Relaxed structures from a DFT study of Mg on Si's site in SiC (F-43m)

They can include metastable forms and reference structures, such as a clean host or a free molecule. Learned potentials proposed many of the starting structures, and made any amorphous part.

A periodic cell (C128MgSi127, net moment 2 μB), relaxed in HSE06:
256
Lattice="-8.6976 8.6976 8.6976 8.6976 -8.6976 8.6976 8.6976 8.6976 -8.6976" pbc="T T T"
C 7.609 7.615 -7.606
Si 8.696 6.524 -6.522
Si 6.522 8.7 -6.52
C 5.435 7.611 -5.436
C 9.782 7.608 -5.436
C 5.435 11.957 -5.433
Si 6.523 6.523 -4.349
Si 10.861 6.513 -4.346
Si 4.348 8.698 -4.349
C 3.261 3.261 -3.261
C 11.959 3.262 -3.263
C 5.436 5.436 -3.262
C 9.775 5.427 -3.263
C 3.262 7.61 -3.262
C 7.61 7.611 -3.263
C 5.434 9.787 -3.263
C 3.26 11.96 -3.261
Si 4.348 2.175 -2.175
Si 8.697 2.175 -2.175
Si 6.523 4.349 -2.175
Si 10.871 4.349 -2.177
Si 4.349 6.524 -2.176
Si 8.697 6.523 -2.177
Si 2.177 8.694 -2.171
Si 6.524 8.702 -2.179
Si 4.348 10.872 -2.175
Si 2.179 13.05 -2.173
C 3.26 1.087 -1.089
C 7.61 1.087 -1.087
C 5.435 3.262 -1.087
C 9.786 3.262 -1.091
C 3.259 5.438 -1.09
C 7.609 5.438 -1.091
C 11.955 5.43 -1.084
C 1.086 7.61 -1.087
C 5.435 7.618 -1.095
C 9.778 7.607 -1.084
C 3.262 9.785 -1.087
C 1.103 11.964 -1.071
C 5.435 11.959 -1.087
Si -0.001 0.001 0.002
Si 13.047 0.002 -0.001
Si 2.165 2.171 -0.008
Si 6.523 2.175 -0.002
Si 10.885 2.178 -0.014
Si 4.347 4.353 -0.005
Si 8.702 4.354 -0.008
Si 2.172 6.524 0
Si 6.526 6.537 -0.014
Si 4.349 8.699 -0.001
Si 2.182 10.868 0.009
Si 0 13.048 0.006
C 3.26 -1.088 1.088
C 1.086 1.086 1.088
C 5.433 1.085 1.082
C 9.809 1.085 1.062
C 14.133 1.088 1.088
C -1.087 3.26 1.088
C 3.245 3.266 1.071
C 7.615 3.267 1.078
C 11.962 3.261 1.085
C 1.084 5.437 1.086
C 9.785 5.437 1.086
C 5.433 5.461 1.062
C -1.088 7.608 1.09
C 3.259 7.614 1.085
C 7.609 7.614 1.085
C 1.086 9.783 1.088
C 5.436 9.785 1.088
C 3.265 11.959 1.091
C 1.088 14.135 1.09
Si 8.728 2.187 2.143
Si 6.533 4.38 2.144
Si 4.346 -2.175 2.178
Si 13.046 -2.176 2.175
Si 2.174 -0.002 2.178
Si 6.51 -0.022 2.156
Si 10.876 -0.001 2.171
Si 0 2.174 2.175
Si 4.328 2.163 2.157
Si 13.046 2.175 2.175
Si -2.175 4.344 2.179
Si 2.168 4.35 2.173
Si 10.879 4.354 2.169
Si -0.002 6.524 2.175
Si 4.347 6.528 2.17
Si 8.702 6.531 2.169
Si 2.172 8.698 2.175
Si 6.523 8.698 2.174
Si -0.002 10.872 2.174
Si 4.35 10.872 2.177
Si 2.174 13.046 2.176
C 7.753 0.966 3.118
C 5.319 3.403 3.121
C 7.609 -3.261 3.262
C 5.43 -1.087 3.266
C 9.8 -1.103 3.257
C -1.087 1.088 3.263
C 3.262 1.083 3.266
C 11.958 1.087 3.261
C 1.087 3.261 3.262
C 9.792 3.267 3.256
C -1.087 5.435 3.263
C 7.615 5.445 3.256
C 3.245 5.452 3.257
C -3.261 7.611 3.262
C 1.082 7.614 3.262
C 5.435 7.61 3.261
C -1.089 9.785 3.261
C 3.261 9.784 3.262
C 7.607 9.785 3.264
C -3.262 11.958 3.261
C 1.085 11.958 3.261
C -1.09 14.133 3.261
C 3.258 14.131 3.262
Si 4.348 -4.347 4.349
Si 8.696 -4.348 4.349
Si 0.001 0 4.349
Si -2.175 2.174 4.349
Si 10.873 2.175 4.348
Si -4.349 4.349 4.349
Si 0 4.348 4.349
Si 8.727 4.38 4.337
Si -2.175 6.523 4.348
Si 6.523 6.525 4.348
Si -4.346 8.702 4.347
Si -0.004 8.7 4.349
Si 4.348 8.698 4.349
Si -2.176 10.872 4.348
Si 2.174 10.873 4.348
Si -4.347 13.044 4.349
Si -0.005 13.042 4.348
Si 6.521 -2.172 4.35
Si 10.879 -2.184 4.353
Si 4.336 -0.012 4.383
Si 8.715 -0.022 4.362
Si 2.177 2.173 4.35
Mg 6.501 2.153 4.37
Si 4.328 4.366 4.36
Si 2.165 6.531 4.352
C 7.608 -5.435 5.435
C 5.434 -3.261 5.437
C 9.783 -3.262 5.437
C 3.233 -1.115 5.439
C 7.606 -1.087 5.441
C 1.087 1.086 5.437
C 9.788 1.085 5.438
C -1.087 3.26 5.435
C 3.262 3.258 5.441
C -3.262 5.436 5.435
C 1.086 5.435 5.437
C 5.433 5.441 5.438
C 9.809 5.461 5.438
C -5.429 7.618 5.436
C -1.088 7.61 5.436
C 3.26 7.612 5.436
C 7.61 7.61 5.436
C -3.261 9.786 5.437
C 1.086 9.785 5.436
C 5.437 9.784 5.434
C -1.091 11.957 5.436
C 5.33 0.98 5.543
C 7.753 3.405 5.557
Si 6.522 -4.347 6.523
Si 10.87 -4.349 6.522
Si 4.342 -2.177 6.529
Si 8.693 -2.175 6.526
Si 2.171 -0.005 6.529
Si 6.489 -0.013 6.536
Si 4.336 2.141 6.535
Si 0.001 2.174 6.523
Si 8.715 2.161 6.545
Si -2.176 4.346 6.52
Si 2.174 4.345 6.525
Si 6.51 4.368 6.545
Si -4.349 6.524 6.522
Si -0.001 6.521 6.522
Si 4.344 6.527 6.527
Si 8.7 6.529 6.525
Si -6.523 8.699 6.522
Si -2.175 8.698 6.523
Si 2.174 8.699 6.522
Si 6.522 8.698 6.523
Si 4.352 10.874 6.519
C 7.609 -7.611 7.61
C 5.437 -5.436 7.61
C 9.78 -5.436 7.606
C 7.609 -3.264 7.613
C 5.433 -1.116 7.639
C -1.088 1.089 7.609
C 3.233 1.085 7.638
C 7.606 1.082 7.611
C 1.084 3.261 7.613
C 5.43 3.258 7.61
C -5.434 5.438 7.612
C -1.088 5.432 7.606
C 3.26 5.435 7.611
C 7.614 5.453 7.627
C -7.609 7.614 7.612
C -3.263 7.61 7.609
C 1.088 7.608 7.607
C 5.435 7.612 7.611
C 3.268 9.785 7.603
Si 6.523 -6.523 8.698
Si 4.35 -4.349 8.698
Si 8.695 -4.35 8.697
Si 2.174 -2.174 8.697
Si 6.52 -2.186 8.709
Si -0.001 0.002 8.698
Si 4.342 -0.006 8.7
Si 8.693 -0.002 8.698
Si -2.175 2.175 8.697
Si 2.163 2.172 8.708
Si 6.521 2.173 8.695
Si -4.349 4.348 8.699
Si -0.002 4.347 8.697
Si 4.346 4.345 8.698
Si -6.524 6.524 8.699
Si -2.179 6.514 8.689
Si 2.174 6.522 8.697
Si 6.519 6.532 8.707
Si -4.353 8.694 8.694
Si 0.003 8.696 8.692
C 5.436 -3.271 9.794
C 3.258 -1.09 9.791
C 1.077 1.089 9.794
C 5.434 1.086 9.784
C -1.09 3.262 9.786
C 3.258 3.261 9.787
C 7.609 3.261 9.784
C -3.264 5.436 9.785
C 1.088 5.433 9.784
C 5.434 5.435 9.785
C -1.084 7.594 9.768
C 3.264 7.609 9.783
Si 4.35 -2.175 10.872
Si 2.173 0.002 10.872
Si 6.522 0 10.87
Si -0.005 2.175 10.876
Si 4.348 2.174 10.87
Si -2.176 4.35 10.873
Si 2.174 4.347 10.873
Si 6.522 4.348 10.871
Si 0 6.518 10.871
C 3.264 -3.26 11.959
C 1.088 -1.083 11.959
C 3.262 1.089 11.959
C -3.262 3.262 11.96
C 1.085 3.262 11.961
C 3.265 5.432 11.96
Si 2.187 -2.161 13.043
Si -0.001 0.001 13.046
Si -2.176 2.175 13.047
Si 2.174 2.175 13.046
C 1.086 1.087 14.133
Si -0.004 2.174 15.218

A periodic cell (C128MgSi127, charge -1, net moment 1 μB), relaxed in HSE06:
256
Lattice="-8.6976 8.6976 8.6976 8.6976 -8.6976 8.6976 8.6976 8.6976 -8.6976" pbc="T T T"
C 7.61 7.61 -7.61
Si 6.526 8.696 -6.526
C 5.438 7.608 -5.439
Si 6.527 6.519 -4.353
C 3.261 3.262 -3.261
C 7.61 3.262 -3.262
C 11.959 3.262 -3.263
C 5.438 5.433 -3.264
C 9.784 5.436 -3.262
C 7.613 7.608 -3.264
C 5.454 9.781 -3.28
Si 4.345 2.173 -2.171
Si 2.174 4.349 -2.174
Si 6.526 4.346 -2.176
Si 10.872 4.348 -2.179
Si 4.35 6.518 -2.176
Si 8.7 6.52 -2.176
Si 6.528 8.696 -2.176
Si 4.374 10.898 -2.2
C 3.418 9.628 -1.244
C 3.259 1.087 -1.085
C 7.611 1.089 -1.088
C 11.957 1.089 -1.088
C 1.089 3.262 -1.084
C 5.435 3.262 -1.087
C 9.785 3.261 -1.088
C 14.132 3.26 -1.087
C 3.261 5.436 -1.087
C 7.615 5.431 -1.087
C 11.957 5.435 -1.088
C 5.454 7.592 -1.091
C 1.086 16.307 -1.088
Si 8.701 0.005 -0.001
Si 13.043 0.003 -0.001
Si 2.173 2.174 0
Si 6.523 2.174 0
Si 10.871 2.175 -0.001
Si 4.348 4.349 0
Si 8.7 4.346 0
Si 13.041 4.345 -0.001
Si 0 4.351 0.001
Si 2.173 6.527 0.001
Si 6.533 6.513 0.005
Si -0.013 8.69 0.027
Si 4.374 8.672 0.026
Mg 2.151 10.895 0.023
Si 6.519 10.873 0.001
Si 2.174 15.211 -0.001
Si 0 17.391 -0.001
C 3.262 -1.088 1.087
C 7.619 -1.077 1.086
C 11.958 -1.087 1.088
C 1.087 1.086 1.086
C 5.434 1.087 1.086
C 9.786 1.09 1.088
C 14.133 1.088 1.088
C -1.088 3.262 1.087
C 3.258 3.262 1.085
C 7.61 3.261 1.087
C 11.956 3.259 1.088
C 1.085 5.437 1.088
C 5.435 5.435 1.088
C 9.785 5.436 1.087
C 3.259 7.606 1.095
C 7.611 7.611 1.088
C 5.44 9.786 1.095
C -1.082 11.956 1.084
C 1.09 14.128 1.084
C 0.987 9.661 1.187
C 3.385 12.059 1.187
Si 4.353 -2.174 2.178
Si 8.697 -2.172 2.174
Si 2.175 -0.004 2.173
Si 6.524 0.001 2.174
Si 10.871 0.001 2.175
Si 0.003 2.175 2.171
Si 4.344 2.174 2.17
Si 8.697 2.175 2.176
Si 13.045 2.174 2.175
Si 6.52 4.348 2.174
Si 10.871 4.349 2.176
Si 2.173 4.351 2.174
Si -0.006 6.524 2.179
Si 4.346 6.522 2.179
Si 8.698 6.525 2.174
Si -2.175 8.693 2.178
Si 2.147 8.69 2.187
Si 6.524 8.7 2.179
Si 0.001 10.843 2.173
Si 4.356 10.899 2.187
Si -2.166 13.04 2.168
Si 2.203 13.045 2.173
Si 0.006 15.212 2.168
C 7.615 -3.258 3.265
C 3.263 -3.241 3.282
C 1.086 -1.088 3.261
C 5.438 -1.082 3.264
C 9.783 -1.087 3.26
C -1.083 1.087 3.257
C 3.26 1.086 3.261
C 7.607 1.088 3.258
C 11.959 1.087 3.262
C 1.087 3.262 3.261
C 5.425 3.261 3.252
C 9.783 3.263 3.263
C -1.091 5.431 3.265
C 3.26 5.433 3.264
C 7.606 5.439 3.257
C 1.086 7.582 3.29
C 5.435 7.611 3.262
C -1.109 9.783 3.283
C 3.262 9.784 3.261
C -3.262 11.96 3.261
C 1.09 11.956 3.256
C -1.086 14.132 3.259
Si 4.353 -4.346 4.349
Si 10.867 -2.185 4.339
Si 0.002 -0.002 4.346
Si 8.693 0.002 4.348
Si 13.048 -0.002 4.343
Si -2.165 2.179 4.339
Si 2.174 2.174 4.349
Si 6.511 2.177 4.339
Si 4.347 4.348 4.348
Si 8.692 4.354 4.349
Si 6.521 6.525 4.348
Si -0.004 8.693 4.349
Si 4.344 8.702 4.345
Si 2.174 10.871 4.339
Si 0.006 13.04 4.34
Si 8.697 -4.349 4.351
Si 2.177 -2.169 4.354
Si 6.523 -2.172 4.351
Si 4.348 0.001 4.351
Si 10.87 2.176 4.353
Si 0 4.349 4.351
Si -2.177 6.523 4.351
Si 2.171 6.514 4.36
Si -4.35 8.698 4.351
Si -2.181 10.869 4.355
C 7.619 -5.437 5.446
C 5.438 -3.259 5.441
C 9.783 -3.263 5.436
C 3.26 -1.08 5.443
C 7.609 -1.087 5.436
C 11.962 -1.105 5.418
C 1.086 1.088 5.436
C 5.433 1.087 5.435
C 9.777 1.089 5.431
C -1.087 3.262 5.436
C 3.261 3.26 5.437
C 7.581 3.262 5.408
C 11.957 3.269 5.431
C -3.263 5.437 5.436
C 1.088 5.426 5.446
C 5.43 5.439 5.433
C 9.784 5.464 5.408
C -5.436 7.613 5.435
C -1.091 7.608 5.441
C 3.261 7.609 5.438
C 7.607 7.615 5.433
C -3.269 9.786 5.443
C 1.086 9.784 5.435
C 5.436 9.785 5.438
Si 8.701 -6.524 6.528
Si 6.524 -4.35 6.524
Si 4.348 -2.172 6.524
Si 8.693 -2.175 6.526
Si 2.175 0.003 6.526
Si 6.526 0.004 6.527
Si 10.845 -0.026 6.498
Si -0.001 2.174 6.524
Si 4.352 2.175 6.524
Si 8.685 2.202 6.516
Si 2.174 4.345 6.528
Si -2.174 4.353 6.526
Si 6.522 4.352 6.519
Si 10.844 4.361 6.516
Si -4.354 6.52 6.527
Si 0 6.522 6.524
Si 4.347 6.526 6.523
Si 8.694 6.524 6.519
Si -6.524 8.694 6.524
Si -2.177 8.698 6.524
Si 2.173 8.699 6.52
Si 6.52 8.699 6.523
Si 0 10.871 6.519
Si 4.347 10.873 6.52
C 9.684 3.362 7.487
C 7.611 -7.611 7.612
C 7.607 -3.265 7.611
C 1.086 -1.087 7.611
C 5.433 -1.088 7.61
C 9.777 -1.092 7.612
C -1.088 1.087 7.61
C 3.261 1.089 7.612
C 7.61 1.086 7.609
C -3.257 3.269 7.612
C 1.086 3.259 7.613
C 5.436 3.262 7.61
C -5.435 5.436 7.609
C -1.085 5.439 7.611
C 3.262 5.435 7.612
C 7.589 5.457 7.608
C -3.261 7.613 7.61
C 1.088 7.612 7.61
C 5.429 7.617 7.612
Si 6.523 -6.524 8.697
Si 2.174 -2.175 8.697
Si 6.511 -2.184 8.7
Si -0.001 0.001 8.698
Si 4.352 0.001 8.698
Si 2.175 2.175 8.698
Si 6.532 2.174 8.697
Si -0.003 4.349 8.698
Si 4.352 4.348 8.697
Si 8.698 4.347 8.668
Si -4.342 4.361 8.725
Si -2.165 6.535 8.7
Si 2.174 6.523 8.697
Si 6.517 6.529 8.695
Si -4.351 8.694 8.698
C 5.425 -3.271 9.784
C 3.261 -1.086 9.783
C 7.581 -1.116 9.785
C 1.086 1.09 9.783
C 5.436 1.087 9.785
C -1.089 3.263 9.786
C 3.262 3.261 9.784
C 1.087 5.436 9.784
C 5.436 5.436 9.785
C -3.234 5.464 9.785
Si 6.52 -4.349 10.871
Si 4.347 -2.175 10.871
Si 2.174 0.005 10.868
Si -0.003 2.175 10.872
Si 4.352 2.174 10.871
Si 2.173 4.346 10.869
Si -2.176 4.354 10.877
Si 4.35 6.52 10.869
C 1.088 -1.077 11.95
C 5.435 -5.435 11.958
C 3.26 -3.259 11.956
C 5.43 -1.09 11.962
C -1.085 1.088 11.962
C 3.262 1.089 11.958
C -3.234 3.262 11.988
C 1.087 3.261 11.959
C 3.261 5.431 11.954
Si 4.346 -4.344 13.046
Si 2.171 -2.163 13.037
Si 0 0.001 13.045
Si 2.174 2.174 13.046
Si 4.35 4.346 13.043
Si -2.165 2.177 13.058
C 1.088 1.087 14.135

A periodic cell (C128MgSi127, charge -2), relaxed in HSE06:
256
Lattice="-8.6976 8.6976 8.6976 8.6976 -8.6976 8.6976 8.6976 8.6976 -8.6976" pbc="T T T"
C 7.609 7.612 -7.611
Si 6.526 8.696 -6.525
Si 6.526 6.52 -4.353
Si 4.352 8.694 -4.347
Si 4.342 13.04 -4.341
C 3.26 3.262 -3.261
C 7.609 3.262 -3.261
C 11.959 3.262 -3.263
C 5.439 5.431 -3.265
C 9.784 5.437 -3.261
C 7.615 7.607 -3.265
C 5.462 9.785 -3.289
C 3.261 11.959 -3.261
Si 4.344 2.174 -2.17
Si 6.526 4.348 -2.176
Si 10.872 4.348 -2.179
Si 2.175 4.353 -2.173
Si 4.352 6.525 -2.179
Si 8.698 6.52 -2.176
Si 2.203 8.697 -2.175
Si 6.52 8.694 -2.179
Si 4.349 10.843 -2.175
C 3.372 9.674 -1.199
C 3.259 1.087 -1.085
C 7.61 1.088 -1.088
C 11.956 1.09 -1.088
C 1.089 3.262 -1.085
C 5.435 3.262 -1.086
C 9.787 3.259 -1.088
C 14.132 3.261 -1.088
C 3.262 5.437 -1.088
C 7.619 5.427 -1.086
C 11.958 5.435 -1.088
C 1.086 7.611 -1.087
C 5.462 7.584 -1.087
C 7.609 9.784 -1.088
Si 8.701 0.004 0
Si 13.042 0.004 0
Si 2.174 2.174 0
Si 6.523 2.174 0
Si 10.871 2.174 0
Si 8.701 4.345 0
Si 13.042 4.345 0
Si 0 4.353 0.001
Si 4.347 4.353 -0.001
Si 2.174 6.536 0
Si 6.531 6.515 -0.003
Si -0.001 8.697 0.029
Si 4.349 8.697 -0.029
Si 8.692 8.699 -0.001
Mg 2.174 10.872 0
Si 6.51 10.872 0
Si 2.174 15.208 0
Si 0 17.391 -0.001
C 3.262 -1.088 1.088
C 7.619 -1.078 1.086
C 11.958 -1.087 1.088
C 1.089 1.087 1.085
C 5.435 1.087 1.086
C 9.787 1.09 1.088
C 14.132 1.088 1.088
C -1.087 3.262 1.086
C 3.259 3.262 1.085
C 7.61 3.261 1.088
C 11.956 3.259 1.088
C 1.086 5.437 1.088
C 5.436 5.435 1.087
C 9.785 5.435 1.088
C 3.261 7.611 1.087
C 7.611 7.61 1.087
C 5.434 9.785 1.087
C -1.087 11.959 1.087
C 1.086 14.133 1.087
C 0.975 9.673 1.198
C 3.372 12.071 1.198
Si 4.352 -2.176 2.178
Si 8.698 -2.171 2.176
Si 2.175 -0.005 2.173
Si 6.526 0.001 2.176
Si 10.872 0.001 2.179
Si 0.004 2.174 2.17
Si 4.344 2.175 2.17
Si 8.698 2.175 2.179
Si 13.045 2.173 2.179
Si 10.87 4.348 2.179
Si 2.173 4.353 2.173
Si 6.519 4.35 2.173
Si -0.005 6.525 2.178
Si 4.342 6.532 2.168
Si 8.696 6.526 2.173
Si -2.173 8.694 2.178
Si 2.145 8.697 2.175
Si 6.514 8.704 2.168
Si -0.001 10.843 2.175
Si 4.349 10.901 2.175
Si -2.167 13.04 2.168
Si 2.203 13.047 2.175
Si 0.005 15.213 2.168
C 7.615 -3.258 3.265
C 3.261 -3.235 3.288
C 1.087 -1.086 3.262
C 5.439 -1.082 3.265
C 9.784 -1.088 3.26
C 14.136 -1.091 3.256
C -1.079 1.088 3.252
C 3.26 1.087 3.261
C 7.609 1.087 3.26
C 11.959 1.087 3.262
C -3.262 3.262 3.26
C 1.088 3.262 3.261
C 5.426 3.26 3.252
C 9.783 3.262 3.262
C -1.091 5.431 3.265
C 3.261 5.435 3.262
C 7.606 5.439 3.256
C 1.087 7.584 3.288
C 5.434 7.612 3.26
C -1.115 9.785 3.288
C 3.261 9.785 3.261
C -3.263 11.959 3.262
C 1.086 11.959 3.261
C -1.086 14.132 3.26
Si 4.352 -4.345 4.347
Si 10.875 -2.183 4.341
Si 0.001 -0.001 4.345
Si -2.167 2.171 4.341
Si 2.174 2.174 4.349
Si 6.514 2.178 4.341
Si 4.347 4.35 4.345
Si 6.519 6.527 4.345
Si -0.005 8.694 4.347
Si 4.342 8.704 4.34
Si 2.174 10.872 4.336
Si 0.005 13.04 4.34
Si 8.698 -4.347 4.352
Si 2.177 -2.166 4.357
Si 6.526 -2.171 4.352
Si 4.35 0.001 4.352
Si 8.703 0.006 4.357
Si 10.871 2.174 4.361
Si -0.002 4.348 4.352
Si 8.693 4.353 4.351
Si -2.179 6.52 4.352
Si 2.171 6.515 4.357
Si -4.351 8.696 4.352
Si -2.183 10.869 4.357
C 7.619 -5.437 5.445
C 5.439 -3.258 5.441
C 9.784 -3.263 5.435
C 3.26 -1.078 5.445
C 7.611 -1.086 5.437
C 11.958 -1.114 5.409
C 1.086 1.088 5.436
C 5.434 1.087 5.435
C 9.784 1.087 5.437
C -1.087 3.262 5.435
C 3.261 3.261 5.436
C 7.583 3.261 5.409
C -3.264 5.434 5.437
C 1.088 5.427 5.445
C 5.43 5.439 5.432
C 9.784 5.463 5.409
C -5.437 7.612 5.435
C -1.091 7.607 5.441
C 3.261 7.61 5.437
C 7.606 7.616 5.432
C -3.272 9.786 5.445
C 1.086 9.784 5.435
C 5.436 9.785 5.437
Si 8.701 -6.523 6.527
Si 6.526 -4.347 6.524
Si 4.35 -2.171 6.524
Si 8.703 -2.166 6.529
Si 2.174 0.004 6.527
Si 6.531 0.006 6.529
Si -0.005 2.173 6.524
Si 4.353 2.175 6.524
Si 8.697 2.203 6.523
Si -2.183 4.343 6.529
Si 2.173 4.345 6.527
Si 10.843 4.349 6.523
Si 6.525 4.353 6.519
Si -4.356 6.515 6.529
Si -0.002 6.52 6.524
Si 4.347 6.526 6.522
Si 8.693 6.521 6.519
Si -6.525 8.693 6.524
Si -2.178 8.696 6.524
Si 2.173 8.699 6.519
Si 6.519 8.699 6.522
Si 0 10.871 6.519
Si 4.347 10.873 6.519
C 9.673 3.373 7.499
C 7.61 -7.611 7.611
C 7.609 -3.263 7.61
C 1.086 -1.087 7.611
C 5.434 -1.088 7.61
C 3.262 1.09 7.613
C 7.611 1.087 7.61
C -3.263 3.262 7.61
C 1.086 3.259 7.613
C 5.436 3.262 7.61
C -5.437 5.435 7.61
C -1.087 5.437 7.61
C 3.261 5.435 7.611
C 7.583 5.463 7.611
C -3.262 7.612 7.61
C 1.088 7.611 7.61
C 5.426 7.62 7.611
C 9.783 7.609 7.61
Si 6.523 -6.523 8.698
Si 2.174 -2.174 8.698
Si 6.514 -2.183 8.701
Si 4.353 0.001 8.698
Si 2.174 2.174 8.698
Si 6.535 2.174 8.698
Si -4.349 4.349 8.726
Si -0.005 4.348 8.698
Si 4.353 4.348 8.696
Si 8.697 4.349 8.669
Si -2.167 6.531 8.701
Si 2.174 6.523 8.697
Si 6.514 6.531 8.694
Si -4.351 8.693 8.698
C 5.426 -3.271 9.784
C 3.261 -1.087 9.784
C 7.583 -1.114 9.784
C 1.086 1.09 9.782
C 5.436 1.086 9.785
C -1.089 3.262 9.785
C 3.262 3.259 9.782
C 1.086 5.435 9.784
C 5.434 5.437 9.785
C -3.235 5.463 9.784
Si 6.519 -4.35 10.873
Si 4.347 -2.178 10.873
Si 2.173 0.004 10.868
Si -0.005 2.175 10.871
Si 4.353 2.173 10.871
Si 2.174 4.345 10.868
Si -2.177 4.353 10.876
Si 4.35 6.52 10.871
C 1.088 -1.078 11.95
C 3.26 5.427 11.95
C 3.261 -3.261 11.958
C 5.43 -1.091 11.963
C -1.087 1.087 11.96
C 3.261 1.088 11.959
C -3.235 3.261 11.986
C 1.086 3.261 11.958
Si 2.171 -2.166 13.038
Si -0.002 0.001 13.043
Si 2.174 2.174 13.046
Si 4.35 4.348 13.043
Si -2.167 2.178 13.054
C 1.088 1.087 14.134
